Relaxed crystal structures

SrCdSn2O6 (R3), relaxed in r2SCAN:
{"group": "R3", "cell": {"a": 5.644, "c": 13.984}, "sites": [["Sr", "3a", 0, 0, 0.262], ["Cd", "3a", 0, 0, 0.7789], ["Sn", "3a", 0, 0, 0.0081], ["Sn", "3a", 0, 0, 0.5077], ["O", "9b", 0.4342, 0.0106, 0.251], ["O", "9b", 0.6025, 0.0037, 0.7541]]}
